Relaxed structures: CuZnF5

In CuZnF5, one F atom in 20 (site 1 of 3) was replaced by O or Cl. All runs used one cell of 28 atoms, in which the atoms and the lattice relaxed.

CuZnF5 (C2/c), spin-polarized, not the ground state, relaxed in HSE06:
{"group": "C2/c", "cell": {"a": 8.352, "b": 6.142, "c": 7.265, "beta": 115.78}, "sites": [["Cu", "4a", 0, 0, 0], ["F", "4e", 0, 0.0985, 0.75], ["F", "8f", 0.0242, 0.2984, 0.4662], ["F", "8f", 0.2445, 0.0421, 0.133], ["Zn", "4e", 0, 0.4743, 0.75]]}

CuZnF5 (C2/c), spin-polarized, not the ground state, relaxed in B3LYP:
{"group": "C2/c", "cell": {"a": 8.391, "b": 6.211, "c": 7.33, "beta": 115.86}, "sites": [["Cu", "4a", 0, 0, 0], ["F", "4e", 0, 0.0973, 0.25], ["F", "8f", 0.0244, 0.2977, 0.9663], ["F", "8f", 0.2457, 0.0424, 0.6338], ["Zn", "4e", 0, 0.4798, 0.25]]}

O substituting for F (site 1 of 3) in CuZnF5 (C2/c), 1 in 20, spin-polarized, not the ground state, relaxed in HSE06:
28
Lattice="0 -6.1397 0 0.8575 3.0699 6.5814 -8.3608 0 -0.1758" pbc="T T T"
F -4.496 -1.264 0.087
F -0.35 -4.303 0.292
F -6.714 0.296 0.659
F -2.592 -2.813 0.826
F -5.018 -3.69 1.516
Zn -4.972 0.149 1.48
F -0.824 -0.62 1.643
Zn -0.87 -2.92 1.679
F -7.489 -2.774 2.324
F -3.25 0.257 2.333
F -5.492 -1.233 2.867
F -1.346 -4.334 3.072
Cu -5.849 -3.049 3.159
Cu -1.658 -0.033 3.25
F -6.191 1.265 3.381
F -1.99 -1.868 3.453
F -4.271 -3.306 4.112
F -0.067 -0.306 4.178
O -6.673 -2.353 4.782
Zn -6.673 -0.077 4.782
Zn -2.492 -3.27 4.87
F -2.492 0.566 4.87
F -0.713 -3.306 5.628
F -4.917 -0.306 5.562
F -7.154 1.265 6.183
F -2.994 -1.868 6.287
Cu -7.496 -3.049 6.405
Cu -3.326 -0.033 6.49

O substituting for F (site 1 of 3) in CuZnF5 (C2/c), 1 in 20, spin-polarized, not the ground state, relaxed in PBEsol (doubtful):
28
Lattice="0 -6.0002 0 0.8552 3.0001 6.5467 -8.327 0 -0.1765" pbc="T T T"
Cu -4.171 -2.998 -0.06
F -0.364 -4.172 0.221
F -4.522 -1.18 0.166
F -6.722 0.291 0.739
F -2.571 -2.724 0.851
F -0.803 -0.649 1.526
Zn -4.991 0.233 1.531
F -5.014 -3.649 1.615
Zn -0.826 -2.767 1.61
F -7.423 -2.709 2.226
F -3.247 0.276 2.29
F -5.454 -1.172 2.92
F -1.296 -4.18 2.975
Cu -5.863 -2.994 3.232
Cu -1.646 0.002 3.201
F -2.001 -1.827 3.431
F -6.207 1.167 3.437
F -4.243 -3.275 4.134
F -0.055 -0.294 4.113
Zn -2.481 -3.211 4.844
O -6.645 -2.307 4.756
Zn -6.645 -0.302 4.756
F -2.481 0.663 4.844
F -0.719 -3.275 5.553
F -4.907 -0.294 5.575
F -7.082 1.167 6.074
Cu -7.427 -2.994 6.28
F -2.961 -1.827 6.256

O substituting for F (site 1 of 3) in CuZnF5 (C2/c), 1 in 20, spin-polarized, not the ground state, relaxed in B3LYP:
28
Lattice="0 -6.202 0 0.8464 3.101 6.6335 -8.4111 0 -0.1567" pbc="T T T"
Cu -8.404 -6.177 -0.154
F -4.521 -1.284 0.095
F -0.352 -4.347 0.303
F -6.747 0.301 0.684
F -2.606 -2.847 0.843
F -5.051 -3.726 1.538
Zn -5 0.126 1.496
Zn -0.885 -2.975 1.704
F -0.834 -0.624 1.661
F -7.549 -2.8 2.359
F -3.279 0.254 2.356
F -5.533 -1.246 2.896
F -1.364 -4.385 3.104
Cu -5.892 -3.076 3.197
Cu -1.675 -0.038 3.282
F -6.24 1.289 3.428
F -2.005 -1.889 3.488
F -4.3 -3.338 4.157
F -0.068 -0.311 4.218
O -6.725 -2.368 4.838
Zn -6.725 -0.044 4.838
Zn -2.519 -3.287 4.916
F -2.519 0.561 4.916
F -4.97 -0.311 5.614
F -0.739 -3.338 5.675
F -7.209 1.289 6.248
F -3.034 -1.889 6.345
Cu -3.364 -0.038 6.551

Cl substituting for F (site 1 of 3) in CuZnF5 (C2/c), 1 in 20, spin-polarized, not the ground state, relaxed in HSE06:
28
Lattice="0 -6.2099 0 0.7198 3.1049 6.7675 -8.4189 0 0.0016" pbc="T T T"
F -4.502 -1.228 0.125
Cu -0.106 -0.058 0.214
F -0.535 -4.493 0.502
F -2.644 -2.828 0.945
F -6.872 0.201 1.044
F -5.071 -3.794 1.512
Zn -5.02 0.079 1.574
Zn -0.934 -3.026 1.811
F -0.883 -0.689 1.872
F -7.502 -2.904 2.342
F -3.311 0.277 2.44
F -5.419 -1.388 2.883
Cu -5.848 -3.163 3.171
F -1.452 -4.333 3.26
Cu -1.767 0.017 3.447
F -6.247 1.241 3.515
F -2.048 -1.813 3.725
F -4.252 -3.464 4.094
F -0.177 -0.115 4.391
Zn -2.617 -3.237 5.076
Cl -6.827 -2.325 5.077
Zn -6.827 0.209 5.077
F -2.617 0.604 5.076
F -5.057 -0.115 5.762
F -0.983 2.746 6.059
F -3.186 -1.813 6.428
F -7.406 1.241 6.639
Cu -3.468 0.017 6.706

Cl substituting for F (site 1 of 3) in CuZnF5 (C2/c), 1 in 20, spin-polarized, not the ground state, relaxed in PBEsol (doubtful):
28
Lattice="0 -5.9741 0 0.6487 2.987 6.8573 -8.4753 0 0.096" pbc="T T T"
Cu -0.096 -0.063 0.196
F -4.595 -1.11 0.258
F -0.532 -4.26 0.484
F -2.688 -2.714 1.018
F -6.933 0.185 1.131
F -5.138 -3.765 1.641
Zn -5.096 0.169 1.717
Zn -0.936 -2.818 1.783
F -0.894 -0.778 1.859
F -7.574 -2.802 2.466
F -3.344 0.273 2.483
F -5.5 -1.273 3.017
F -1.438 -4.097 3.242
Cu -5.936 -3.05 3.305
Cu -1.811 0.059 3.508
F -6.344 1.109 3.667
F -2.155 -1.744 3.844
F -4.346 -3.309 4.235
F -0.224 -0.117 4.457
Zn -2.692 -3.141 5.179
Cl -6.929 -2.38 5.227
Zn -6.929 0.06 5.227
F -2.692 0.74 5.179
F -5.159 -0.117 5.901
F -1.038 -3.309 6.123
F -3.229 -1.744 6.514
F -7.515 1.109 6.787
Cu -3.572 0.059 6.85

Cl substituting for F (site 1 of 3) in CuZnF5 (C2/c), 1 in 20, spin-polarized, not the ground state, relaxed in r2SCAN:
28
Lattice="0 -6.1312 0 0.7334 3.0656 6.7325 -8.3782 0 -0.0196" pbc="T T T"
F -4.514 -1.167 0.113
Cu -0.112 -0.072 0.216
F -0.575 -4.426 0.501
F -2.643 -2.748 0.975
F -6.843 0.201 1.044
F -5.057 -3.792 1.477
Zn -4.999 0.131 1.571
Zn -0.918 -2.935 1.781
F -0.86 -0.726 1.875
F -7.453 -2.865 2.288
F -3.274 0.318 2.376
F -5.342 -1.36 2.85
Cu -5.805 -3.137 3.136
F -1.403 -4.232 3.238
Cu -1.751 0.035 3.422
F -6.207 1.172 3.462
F -2.064 -1.792 3.717
F -4.203 -3.465 4.049
F -0.169 -0.112 4.398
Zn -2.592 -3.223 5.042
Cl -6.781 -2.312 5.032
Zn -6.781 0.154 5.032
F -2.592 0.663 5.042
F -5.014 -0.112 5.686
F -0.981 2.666 6.035
F -3.12 -1.792 6.367
F -7.355 1.172 6.602
Cu -3.433 0.035 6.662

Cl substituting for F (site 1 of 3) in CuZnF5 (C2/c), 1 in 20, spin-polarized, not the ground state, relaxed in B3LYP:
28
Lattice="0 -6.3089 0 0.6928 3.1545 6.8302 -8.4495 0 0.0384" pbc="T T T"
F -4.526 -1.263 0.144
Cu -0.109 -0.059 0.226
F -0.539 -4.576 0.503
F -2.646 -2.871 0.965
F -6.887 0.214 1.09
F -5.095 -3.839 1.538
Zn -5.041 0.025 1.609
Zn -0.95 -3.13 1.835
F -0.895 -0.685 1.906
F -7.553 -2.941 2.393
F -3.344 0.283 2.479
F -5.451 -1.422 2.94
Cu -5.881 -3.213 3.218
F -1.465 -4.418 3.3
Cu -1.786 0.013 3.493
F -6.298 1.283 3.576
F -2.07 -1.836 3.772
F -4.275 -3.523 4.155
F -0.182 -0.127 4.449
Zn -2.649 -3.241 5.137
F -2.649 0.594 5.137
Cl -6.874 -2.366 5.156
Zn -6.874 0.281 5.156
F -5.115 -0.127 5.825
F -1.022 2.786 6.119
F -3.228 -1.836 6.502
F -7.45 1.283 6.737
Cu -3.512 0.013 6.781
